Relaxed structures from a DFT study of interstitial O near the interface of amorphous Al2O3 on amorphous InGaZnO4

They can include metastable forms and reference structures, such as a clean host or a free molecule. Learned potentials proposed many of the starting structures, and made any amorphous part.

A periodic cell (Al52Ga20In20O159Zn20, charge +2), relaxed in r2SCAN:
271
Lattice="11 0 0 0 11 0 0 0 25.6374" pbc="T T T"
O 7.571 9.486 0.217
O 0.276 9.916 0.242
Ga 8.295 3.764 0.302
In 2.578 3.95 0.504
Zn 6.963 0.258 0.7
Zn 3.553 0.537 0.684
O 5.702 7.193 0.678
In 9.404 9.089 1.044
Ga 5.689 5.303 1.083
O 8.97 5.325 1.127
In 3.572 7.512 1.088
O 5.839 3.235 1.175
In 10.954 6.148 1.198
O 1.388 7.724 1.154
O 3.836 5.384 1.342
O 9.094 2.701 1.616
Zn 0.004 2.891 1.641
O 3.327 9.82 1.613
O 0.406 0.969 1.739
O 3.083 2.199 1.656
Zn 1.45 9.646 1.852
O 0.927 4.468 2.204
O 5.809 0.291 2.365
O 8.758 10.641 2.411
O 9.617 7.561 2.545
Ga 5.761 2.127 2.57
O 6.374 5.554 2.878
Zn 8.429 5.832 2.98
Ga 10.336 0.307 3.06
O 4.262 7.696 3.105
Ga 2.82 2.025 3.447
Zn 8.825 2.894 3.507
O 0.365 9.739 3.504
In 4.237 9.878 3.507
O 0.992 6.708 3.729
O 7.128 2.117 3.822
O 4.568 2.7 3.898
Zn 4.937 4.708 3.95
Ga 1.303 4.869 3.998
Ga 10.695 7.999 3.991
In 7.328 10.916 4.084
O 2.896 0.376 4.204
O 9.342 4.55 4.28
Zn 2.815 7.125 4.252
In 5.998 7.319 4.292
O 1.623 3.006 4.393
O 10.084 1.482 4.455
O 5.985 9.385 4.485
O 3.17 5.201 4.59
O 7.902 6.877 4.977
Zn 1.563 10.216 5.038
O 2.894 8.833 5.128
O 8.744 10.02 5.376
Ga 5.71 2.436 5.482
O 6.131 4.258 5.539
Zn 0.106 2.943 5.662
O 10.619 8.114 5.804
O 6.579 0.901 5.92
O 0.823 4.889 5.938
In 8.249 4.984 5.974
O 5.038 6.826 6.138
In 9.713 0.523 6.382
In 2.78 4.047 6.395
In 8.612 8.224 6.547
O 4.151 2.344 6.606
O 0.754 10.742 6.733
Zn 0.214 6.502 6.758
In 3.813 8.273 6.917
O 9.733 2.587 7.032
Zn 2.748 0.923 7.074
O 1.501 2.495 7.189
Zn 5.615 5.356 7.332
O 4.092 10.385 7.302
O 9.32 6.291 7.412
O 1.693 7.65 7.613
In 6.288 10.816 7.62
O 6.995 8.822 7.732
O 7.385 4.368 7.793
Ga 0.769 9.26 7.856
O 8.416 0.374 8.047
O 3.967 4.506 8.079
In 8.068 2.491 8.493
Ga 4.395 2.683 8.567
O 10.084 9.007 8.636
O 6.055 1.828 8.661
In 0.237 3.01 8.772
O 4.114 8.302 9.027
O 3.284 1.151 9.129
Zn 8.422 5.47 9.065
O 5.907 6.105 9.223
Ga 3.806 10.205 9.215
O 1.878 9.773 9.334
In 6.232 8.153 9.549
O 9.427 3.751 9.595
Zn 2.196 7.569 9.571
O 10.829 1.22 9.844
O 5.648 10.324 9.783
In 9.348 10.763 9.832
Zn 1.584 0.514 10.134
O 1.61 3.823 10.103
O 8.256 7.08 10.209
Ga 9.959 7.844 10.162
Ga 4.633 5.265 10.252
O 4.52 3.399 10.377
O 0.453 6.86 10.367
Zn 6.117 1.173 10.543
O 8.064 1.29 10.542
O 3.163 6.384 10.752
Ga 2.898 2.966 11.208
O 9.771 9.329 11.301
O 7.748 4.081 11.399
In 9.384 2.45 11.615
In 1.188 5.305 11.619
O 2.209 1.359 11.723
O 3.422 9.336 11.818
Zn 7.301 6.658 11.936
O 5.391 5.891 11.961
Ga 4.21 7.481 11.962
O 5.936 8.409 12.02
O 5.252 1.187 12.228
O 10.64 3.854 12.34
Zn 5.016 10.296 12.416
O 2.841 4.204 12.548
O 8.062 4.857 12.454
O 10.239 0.941 12.847
Ga 1.056 1.199 13.124
Ga 9.841 8.992 13.118
O 8.328 7.813 13.268
Ga 2.343 9.098 13.344
Zn 4.371 4.872 13.43
O 0.581 8.293 13.421
O 3.277 7.342 13.514
Ga 6.007 2.013 13.642
O 7.886 2.22 13.685
O 0.67 5.612 13.663
O 5.951 3.833 13.931
Ga 6.738 8.495 13.875
O 1.638 10.721 13.973
Al 0.042 4.038 14.118
O 6.266 10.239 14.086
Al 7.777 4.032 14.159
O 1.006 2.56 14.299
O 9.52 9.934 14.647
Al 0.691 7.004 14.654
In 9.352 1.052 14.828
O 9.429 3.861 14.899
O 7.485 5.598 15.042
O 3.215 9.23 15.115
O 5.367 1.499 15.348
O 4.171 5.699 15.327
Al 3.693 7.51 15.337
O 5.77 7.628 15.267
O 10.249 7.234 15.626
Al 2.051 10.417 15.719
Al 6.192 10.967 15.701
O 3.095 3.423 15.821
O 2.017 6.798 15.758
Al 5.855 5.736 15.861
Al 1.429 2.541 16.072
O 0.68 4.284 16.072
Al 2.474 5.068 16.085
Al 8.683 6.498 16.058
Al 9.884 8.97 16.11
O 7.839 0.352 16.227
O 2.277 1.024 16.306
Al 4.621 2.783 16.404
O 8.221 8.248 16.374
O 0.533 9.653 16.38
O 10.559 1.899 16.454
Al 9.834 3.591 16.707
O 5.785 4.118 16.75
O 5.567 9.77 16.821
Al 6.557 8.24 16.974
O 8.949 5.168 17.224
O 8.098 2.831 17.258
O 3.997 7.665 17.312
O 6.672 6.402 17.399
Al 7.296 4.346 17.648
O 2.763 10.173 17.669
Al 7.92 1.173 17.795
O 4.33 1.954 17.918
O 2.538 5.222 17.859
Al 4.222 9.315 17.864
Al 2.664 1.084 18.145
O 1.558 2.599 18.062
Al 1.016 9.596 18.096
Al 2.761 6.885 18.347
O 10.342 3.524 18.517
O 10.199 9.104 18.535
O 1.4 7.961 18.585
O 6.509 0.552 18.658
Al 10.916 1.8 18.671
Al 1.185 4.314 18.659
O 6.783 8.518 18.743
O 0.907 0.219 18.836
O 9.355 0.82 18.756
O 0.139 5.757 18.915
Al 9.471 5.055 19.242
Al 7.227 6.801 19.183
Al 10.716 7.453 19.275
O 7.489 4.759 19.357
O 8.97 6.85 19.367
Al 5.142 1.536 19.473
O 4.571 9.359 19.645
Al 9.49 10.305 19.658
Al 6.401 9.987 19.815
O 3.366 0.91 19.877
O 3.479 6.748 19.959
O 1.893 4.253 20.359
O 5.965 6.405 20.374
O 0.465 1.925 20.462
O 6.002 2.821 20.462
O 8.012 10.201 20.533
Al 0.994 0.206 20.73
Al 6.162 4.637 20.809
Al 4.859 7.779 20.764
O 5.582 0.371 20.887
O 2.1 9.777 20.858
O 9.788 4.707 20.965
O 0.138 7.479 21.01
Al 3.786 10.507 20.953
Al 2.971 5.483 21.068
O 10.475 10.347 21.078
Al 1.315 3.007 21.497
O 6.213 8.8 21.474
O 4.39 4.584 21.653
Al 6.606 1.672 21.831
Al 0.067 5.772 21.845
Al 1.698 8.202 21.795
O 3.624 8.239 22.029
O 1.832 6.298 22.155
Al 7.604 9.631 22.158
O 8.273 2.348 22.259
O 7.196 4.864 22.317
Al 8.87 4.192 22.406
O 1.008 0.477 22.543
O 2.708 2.457 22.507
O 0.469 3.999 22.658
O 3.884 10.943 22.768
Al 4.152 3.377 22.931
Al 10.618 10.246 22.879
O 7 0.117 23.03
O 9.076 9.083 23
O 5.621 2.409 23.141
O 9.792 5.952 23.101
Al 2.481 0.856 23.318
O 0.779 8.864 23.283
O 5.03 6.439 23.632
Al 6.587 5.766 23.724
Al 4.15 7.91 23.659
Al 9.281 7.47 23.779
Al 5.36 10.833 23.763
Al 8.702 1.716 23.879
O 10.005 0.535 24.191
O 9.322 3.55 24.212
O 7.584 7.173 24.209
Al 0.107 3.945 24.349
O 5.358 9.127 24.267
O 4.063 3.483 24.697
O 2.826 8.042 24.782
O 2.154 0.533 24.976
Al 5.714 2.645 25.032
Al 1.045 8.395 25.026
O 6.705 4.62 25.112
O 5.206 0.816 25.249
O 7.513 1.965 25.199
O 0.994 5.16 25.241
O 10.272 7.661 25.243
Al 6.555 8.224 25.215
O 0.595 2.581 25.351
Al 0.447 0.747 25.502

A periodic cell (Al52Ga20In20O159Zn20, charge +2), relaxed in r2SCAN:
271
Lattice="11 0 0 0 11 0 0 0 25.6374" pbc="T T T"
O 7.573 9.486 0.234
Ga 8.299 3.762 0.305
O 0.282 9.923 0.252
In 2.582 3.954 0.511
Zn 6.948 0.256 0.692
Zn 3.553 0.545 0.691
O 5.704 7.19 0.672
Ga 5.695 5.305 1.086
O 8.975 5.332 1.103
In 3.581 7.516 1.094
In 9.413 9.098 1.052
O 5.853 3.239 1.182
In 10.959 6.149 1.178
O 1.397 7.727 1.156
O 3.842 5.388 1.347
O 9.103 2.695 1.612
Zn 0.012 2.903 1.648
O 3.346 9.83 1.629
O 0.42 0.98 1.749
O 3.101 2.202 1.668
Zn 1.468 9.652 1.849
O 0.943 4.485 2.197
O 5.833 0.298 2.376
O 8.793 10.628 2.447
O 9.649 7.557 2.541
Ga 5.79 2.134 2.58
O 6.397 5.562 2.877
Zn 8.449 5.836 2.955
Ga 10.368 0.313 3.083
O 4.292 7.705 3.109
Ga 2.851 2.023 3.461
Zn 8.86 2.893 3.508
O 0.405 9.746 3.509
In 4.264 9.889 3.521
O 1.038 6.717 3.749
O 7.159 2.125 3.832
O 4.6 2.703 3.913
Zn 4.983 4.711 3.97
Ga 1.344 4.876 3.993
Ga 10.732 8.003 3.977
In 7.361 10.927 4.102
O 2.927 0.385 4.25
O 9.381 4.565 4.247
Zn 2.857 7.134 4.269
In 6.027 7.328 4.298
O 1.644 3.018 4.374
O 10.114 1.488 4.479
O 6.019 9.393 4.49
O 3.216 5.209 4.608
O 7.937 6.904 4.974
Zn 1.588 10.19 5.06
O 2.948 8.836 5.152
O 8.764 10.059 5.428
Ga 5.757 2.45 5.488
O 6.186 4.264 5.55
Zn 0.163 2.945 5.669
O 10.669 8.166 5.787
O 6.601 0.907 5.932
O 0.873 4.904 5.939
In 8.297 5.002 5.938
O 5.098 6.83 6.167
In 9.763 0.543 6.429
In 2.823 4.083 6.421
In 8.66 8.244 6.543
O 4.194 2.393 6.628
Zn 0.304 6.552 6.71
O 0.802 10.752 6.755
In 3.868 8.277 6.943
O 9.781 2.616 7.047
Zn 2.798 0.924 7.06
O 1.562 2.516 7.182
O 9.42 6.32 7.335
O 4.17 10.382 7.32
Zn 5.722 5.38 7.358
O 1.731 7.688 7.618
In 6.358 10.828 7.642
O 7.49 4.442 7.8
O 7.056 8.833 7.761
Ga 0.776 9.289 7.903
O 8.452 0.415 8.098
O 4.039 4.557 8.13
In 8.123 2.554 8.493
O 6.111 1.861 8.647
Ga 4.434 2.669 8.566
O 10.12 9.036 8.729
In 0.277 3.009 8.773
Zn 8.691 5.534 8.976
O 3.349 1.13 9.109
O 4.219 8.287 9.055
Ga 3.883 10.182 9.226
O 5.984 6.071 9.333
O 1.954 9.739 9.351
Zn 2.151 7.615 9.582
In 6.339 8.138 9.585
O 10.964 1.149 9.66
O 9.49 3.814 9.652
O 5.707 10.357 9.856
In 9.395 10.864 9.902
O 1.703 3.852 10.027
Zn 1.683 0.512 10.106
Ga 4.499 5.252 10.079
O 8.3 7.075 10.202
Ga 9.975 7.908 10.324
O 4.547 3.385 10.371
O 0.425 6.842 10.375
Zn 6.163 1.273 10.538
O 8.114 1.46 10.547
O 3.104 6.385 10.697
Ga 2.933 2.983 11.204
O 9.851 9.448 11.391
Zn 7.193 5.855 11.471
In 1.157 5.246 11.567
O 2.283 1.358 11.712
In 9.202 2.79 11.675
O 3.447 9.345 11.737
O 5.291 5.819 11.883
Ga 4.224 7.441 11.855
O 5.918 8.431 11.976
O 5.261 1.221 12.206
Zn 5.085 10.327 12.203
O 0.021 3.397 12.334
O 8.172 4.493 12.325
O 2.789 4.199 12.564
O 10.213 0.818 12.778
Ga 0.961 1.474 12.949
O 9.123 7.633 12.944
O 7.903 7.304 13.092
Ga 10.587 9.903 13.102
O 0.711 8.342 13.342
Ga 2.447 9.102 13.292
Zn 4.338 4.873 13.412
O 0.425 5.595 13.523
O 3.426 7.384 13.481
Ga 5.962 2.021 13.667
O 7.832 2.157 13.688
Ga 6.444 8.443 13.81
O 1.383 10.719 13.804
O 5.913 3.84 13.949
Al 7.769 4.071 14.001
Al 0.062 3.977 14.128
O 6.224 10.209 14.063
O 0.977 2.479 14.409
Al 0.605 6.996 14.506
O 9.493 9.991 14.574
O 9.411 3.761 14.846
In 9.274 1.112 14.872
O 7.478 5.61 14.994
O 3.12 9.267 15.074
O 4.132 5.68 15.336
Al 3.632 7.498 15.327
O 5.702 7.598 15.277
O 5.326 1.473 15.354
O 10.178 7.218 15.512
O 1.95 6.748 15.588
Al 1.9 10.43 15.61
Al 6.155 10.939 15.684
O 3.068 3.402 15.846
Al 5.83 5.687 15.833
O 0.65 4.279 16.029
Al 9.825 8.956 15.955
Al 1.421 2.517 16.127
Al 2.439 5.057 16.06
Al 8.636 6.485 16.074
O 7.793 0.314 16.24
O 2.236 0.972 16.29
O 8.188 8.254 16.313
Al 4.594 2.76 16.419
O 0.453 9.633 16.351
O 10.528 1.876 16.51
Al 9.809 3.571 16.69
O 5.764 4.098 16.76
O 5.518 9.739 16.799
Al 6.539 8.237 16.959
O 8.925 5.133 17.186
O 8.077 2.791 17.257
O 3.907 7.658 17.274
O 6.681 6.397 17.354
Al 7.283 4.3 17.644
O 2.714 10.147 17.702
Al 7.883 1.137 17.809
O 2.479 5.231 17.83
O 4.293 1.917 17.923
Al 4.174 9.298 17.858
Al 2.627 1.025 18.15
O 1.543 2.584 18.055
Al 0.963 9.579 18.082
Al 2.722 6.873 18.363
O 10.325 3.522 18.509
O 1.358 7.938 18.556
O 10.194 9.099 18.606
O 6.468 0.518 18.66
Al 10.877 1.786 18.655
Al 1.163 4.301 18.674
O 6.766 8.5 18.723
O 0.869 0.212 18.825
O 9.315 0.813 18.778
O 0.122 5.743 18.942
Al 7.207 6.781 19.164
O 7.475 4.739 19.342
Al 9.457 5.037 19.255
O 8.948 6.826 19.336
Al 10.692 7.446 19.29
Al 5.105 1.506 19.484
O 4.552 9.329 19.638
Al 9.471 10.303 19.685
Al 6.377 9.963 19.816
O 3.33 0.88 19.891
O 3.459 6.731 19.958
O 5.944 6.382 20.348
O 0.452 1.925 20.45
O 1.897 4.234 20.356
O 5.984 2.798 20.459
O 7.985 10.183 20.537
Al 0.976 0.204 20.727
Al 6.145 4.618 20.806
Al 4.845 7.758 20.763
O 5.555 0.346 20.893
O 2.064 9.758 20.856
O 9.767 4.697 20.975
O 0.11 7.472 21.025
Al 3.757 10.469 20.963
Al 2.957 5.47 21.077
O 10.447 10.377 21.105
Al 1.309 2.991 21.496
O 6.203 8.77 21.469
O 4.382 4.574 21.653
Al 6.593 1.651 21.832
Al 0.054 5.765 21.85
Al 1.672 8.192 21.799
O 3.612 8.246 22.022
O 1.822 6.292 22.158
Al 7.588 9.613 22.163
O 8.258 2.339 22.264
O 7.181 4.859 22.312
Al 8.852 4.181 22.413
O 1.005 0.485 22.542
O 2.705 2.454 22.512
O 0.468 3.994 22.652
O 3.868 10.927 22.776
Al 4.147 3.372 22.937
Al 10.61 10.254 22.892
O 6.984 0.103 23.025
O 9.065 9.08 23.009
O 5.612 2.397 23.142
O 9.786 5.942 23.115
Al 2.475 0.856 23.323
O 0.772 8.869 23.291
O 5.022 6.441 23.611
Al 6.578 5.767 23.721
Al 4.148 7.915 23.653
Al 9.279 7.466 23.785
Al 5.348 10.832 23.764
Al 8.703 1.717 23.884
O 10.004 0.536 24.203
O 9.322 3.542 24.209
O 7.579 7.171 24.209
Al 0.108 3.945 24.345
O 5.362 9.126 24.266
O 4.065 3.483 24.703
O 2.831 8.053 24.784
O 2.154 0.537 24.983
Al 5.717 2.649 25.035
Al 1.05 8.403 25.03
O 6.701 4.615 25.105
O 7.51 1.961 25.199
O 1.003 5.161 25.229
O 10.275 7.669 25.246
Al 6.559 8.227 25.219
O 5.203 0.816 25.252
O 0.598 2.587 25.355
Al 0.449 0.754 25.514

A periodic cell (Al52Ga20In20O159Zn20), relaxed in r2SCAN:
271
Lattice="11 0 0 0 11 0 0 0 25.6374" pbc="T T T"
O 7.578 9.471 0.234
O 0.275 9.902 0.231
Ga 8.288 3.723 0.307
In 2.569 3.947 0.494
Zn 6.898 0.236 0.638
Zn 3.548 0.53 0.671
O 5.718 7.179 0.668
Ga 5.698 5.294 1.083
O 8.974 5.3 1.077
In 10.948 6.125 1.146
In 3.586 7.509 1.075
O 1.391 7.701 1.117
In 9.414 9.075 1.079
O 5.853 3.212 1.173
O 3.842 5.383 1.314
O 3.087 2.196 1.626
O 9.061 2.64 1.619
Zn 10.969 2.875 1.632
O 3.357 9.787 1.573
O 0.394 0.952 1.743
Zn 1.479 9.626 1.821
O 0.924 4.455 2.172
O 5.806 0.27 2.304
O 9.677 7.502 2.542
Ga 5.828 2.086 2.566
O 8.843 10.531 2.561
O 6.422 5.545 2.87
Zn 8.471 5.765 2.94
Ga 10.416 0.281 3.138
O 4.351 7.698 3.09
Ga 2.889 2.008 3.424
Zn 8.871 2.828 3.533
O 0.452 9.699 3.5
In 4.338 9.877 3.451
O 1.125 6.705 3.703
O 7.172 2.027 3.84
O 4.637 2.666 3.89
Zn 5.043 4.675 3.997
Ga 1.377 4.859 3.953
Ga 10.787 7.945 3.966
O 2.952 0.339 4.132
In 7.479 10.898 4.237
O 1.675 2.989 4.342
O 9.349 4.519 4.257
Zn 2.938 7.115 4.294
In 6.09 7.327 4.305
O 10.114 1.432 4.542
O 6.084 9.398 4.458
O 3.249 5.174 4.552
O 7.973 6.908 5.048
Zn 1.658 10.164 5.024
O 3.037 8.833 5.144
Ga 5.783 2.385 5.503
O 6.224 4.198 5.546
Zn 0.138 2.887 5.622
O 8.821 10.075 5.654
O 10.724 8.091 5.764
O 0.867 4.861 5.874
O 6.709 0.907 6.031
In 8.3 4.99 5.972
O 5.114 6.809 6.136
In 2.822 4.002 6.332
O 4.185 2.288 6.559
In 9.833 0.502 6.72
Zn 0.358 6.5 6.722
In 8.759 8.216 6.677
O 0.905 10.719 6.732
In 3.967 8.306 6.946
Zn 2.789 0.888 7.082
O 1.531 2.475 7.129
O 9.755 2.611 7.077
O 4.232 10.408 7.344
Zn 5.671 5.386 7.404
O 9.473 6.248 7.382
O 1.84 7.632 7.592
O 7.462 4.452 7.831
O 7.066 8.793 7.833
Ga 0.87 9.223 7.845
In 6.463 10.827 7.764
O 4.006 4.487 7.988
O 8.49 0.418 8.405
Ga 4.437 2.709 8.497
O 10.175 8.915 8.502
O 6.098 1.886 8.642
In 8.108 2.584 8.566
In 0.282 3.038 8.726
Zn 8.588 5.56 9.029
O 3.346 1.191 9.133
O 4.254 8.332 9.066
Ga 3.923 10.23 9.236
O 5.956 6.092 9.319
O 1.997 9.75 9.306
O 10.958 1.092 9.453
Zn 2.32 7.644 9.574
O 9.537 3.878 9.651
In 6.346 8.137 9.68
O 5.71 10.419 9.914
O 1.681 3.851 9.997
Zn 1.644 0.491 10.055
Ga 10.03 7.977 10.112
O 4.592 3.392 10.349
O 8.372 7.094 10.253
In 9.382 0.229 10.448
Ga 4.753 5.258 10.41
O 0.551 7.01 10.403
Zn 6.067 1.431 10.578
O 8.004 1.793 10.693
O 3.24 6.411 10.759
Ga 2.922 2.936 11.106
O 9.793 9.394 11.357
In 1.364 5.388 11.503
O 2.13 1.385 11.662
In 9.284 3.169 11.705
O 3.415 9.334 11.778
Zn 7.528 6.34 11.988
Ga 4.257 7.505 12.007
O 5.962 8.444 11.992
O 5.412 5.923 12.08
O 5.15 1.179 12.222
Zn 5.11 10.277 12.231
O 2.869 4.193 12.415
O 10.877 4.258 12.412
O 7.885 4.521 12.356
O 10.096 1.219 12.502
Ga 0.913 1.279 13.011
Ga 9.855 8.825 13.15
O 8.328 7.695 13.287
Ga 2.315 9.131 13.277
O 0.597 8.125 13.395
Zn 4.248 4.903 13.468
O 3.278 7.42 13.541
Ga 5.832 1.917 13.712
Ga 6.732 8.451 13.846
O 1.398 10.715 13.84
O 7.692 2.175 13.869
O 5.671 3.715 13.969
Al 7.451 4.05 13.995
O 6.305 10.22 14.059
Al 0.176 4.215 14.186
O 0.861 2.567 14.269
O 1.395 5.481 14.261
O 9.693 5.286 14.582
O 9.5 9.912 14.579
In 9.205 0.986 14.731
O 9.229 3.878 14.772
Al 0.808 7.051 14.818
O 7.256 5.537 15.024
O 3.142 9.355 15.047
O 5.685 7.654 15.233
O 4.067 5.748 15.312
O 5.233 1.406 15.413
Al 3.709 7.632 15.356
Al 1.893 10.467 15.594
O 10.309 7.344 15.67
Al 6.159 10.919 15.688
O 2.951 3.42 15.783
Al 8.752 6.379 15.778
Al 2.388 5.13 15.898
Al 5.72 5.728 15.911
O 2.061 7.055 16.031
Al 1.282 2.511 16.058
O 7.807 0.255 16.25
O 0.442 4.16 16.198
O 8.143 8.136 16.241
Al 9.784 8.994 16.163
O 2.167 1.017 16.27
O 10.361 1.849 16.299
Al 4.483 2.775 16.387
O 0.447 9.729 16.354
Al 9.71 3.518 16.74
O 5.644 4.096 16.771
O 5.535 9.752 16.808
Al 6.505 8.191 16.943
O 8.84 5.138 17.132
O 7.978 2.809 17.232
O 4.045 7.715 17.303
O 6.513 6.374 17.432
Al 7.201 4.361 17.596
O 2.452 5.204 17.725
O 2.712 10.191 17.694
Al 7.86 1.152 17.777
O 4.211 1.952 17.918
Al 4.189 9.355 17.859
Al 2.577 1.059 18.133
O 1.423 2.539 18.052
Al 2.657 6.904 18.141
Al 0.966 9.604 18.052
O 10.091 9.098 18.435
O 10.207 3.464 18.535
Al 1.104 4.319 18.522
O 6.436 0.551 18.641
O 1.315 7.977 18.562
O 6.771 8.523 18.709
O 9.289 0.82 18.767
Al 10.841 1.796 18.796
O 0.046 5.733 18.812
O 0.819 0.191 18.861
Al 7.168 6.79 19.144
Al 9.393 5.043 19.209
Al 10.649 7.425 19.225
O 7.431 4.739 19.322
O 8.903 6.83 19.34
Al 5.069 1.535 19.456
O 4.539 9.37 19.629
Al 9.449 10.281 19.631
O 3.408 6.752 19.817
Al 6.362 9.978 19.792
O 3.285 0.903 19.888
O 1.84 4.233 20.253
O 5.949 2.813 20.439
O 5.915 6.398 20.351
O 0.42 1.891 20.521
O 7.971 10.2 20.514
Al 0.967 0.162 20.741
Al 4.789 7.761 20.684
Al 6.117 4.633 20.773
O 5.528 0.373 20.872
O 9.745 4.703 20.934
Al 2.915 5.487 20.938
O 2.073 9.74 20.85
Al 3.746 10.495 20.939
O 0.067 7.471 20.958
O 10.433 10.32 21.059
O 6.165 8.79 21.437
Al 1.307 3.033 21.451
O 4.326 4.586 21.591
Al 1.643 8.143 21.734
Al 6.562 1.67 21.806
Al 0.024 5.785 21.787
O 3.594 8.174 21.988
O 1.799 6.26 22.078
Al 7.559 9.61 22.129
O 8.238 2.333 22.233
O 7.162 4.853 22.289
Al 8.843 4.185 22.377
O 2.675 2.45 22.486
O 0.987 0.408 22.552
O 0.439 3.987 22.621
O 3.844 10.915 22.756
Al 4.113 3.399 22.9
Al 10.583 10.204 22.863
O 6.957 0.1 22.999
O 9.029 9.067 22.985
O 5.589 2.431 23.111
O 9.773 5.938 23.083
Al 2.451 0.85 23.306
O 0.733 8.804 23.257
O 5.008 6.398 23.641
Al 4.137 7.873 23.618
Al 6.571 5.745 23.712
Al 5.327 10.804 23.73
Al 9.269 7.456 23.763
Al 8.688 1.709 23.851
O 9.975 0.512 24.176
O 9.3 3.53 24.182
O 7.571 7.152 24.193
O 5.357 9.099 24.239
Al 0.088 3.927 24.313
O 4.039 3.482 24.675
O 2.826 8.039 24.754
O 2.137 0.541 24.971
Al 5.698 2.654 25.004
Al 1.04 8.376 25
O 6.689 4.589 25.095
O 5.178 0.809 25.199
O 7.49 1.944 25.165
O 0.992 5.136 25.2
O 10.25 7.657 25.236
Al 6.56 8.212 25.204
O 0.549 2.565 25.337
Al 0.425 0.733 25.498
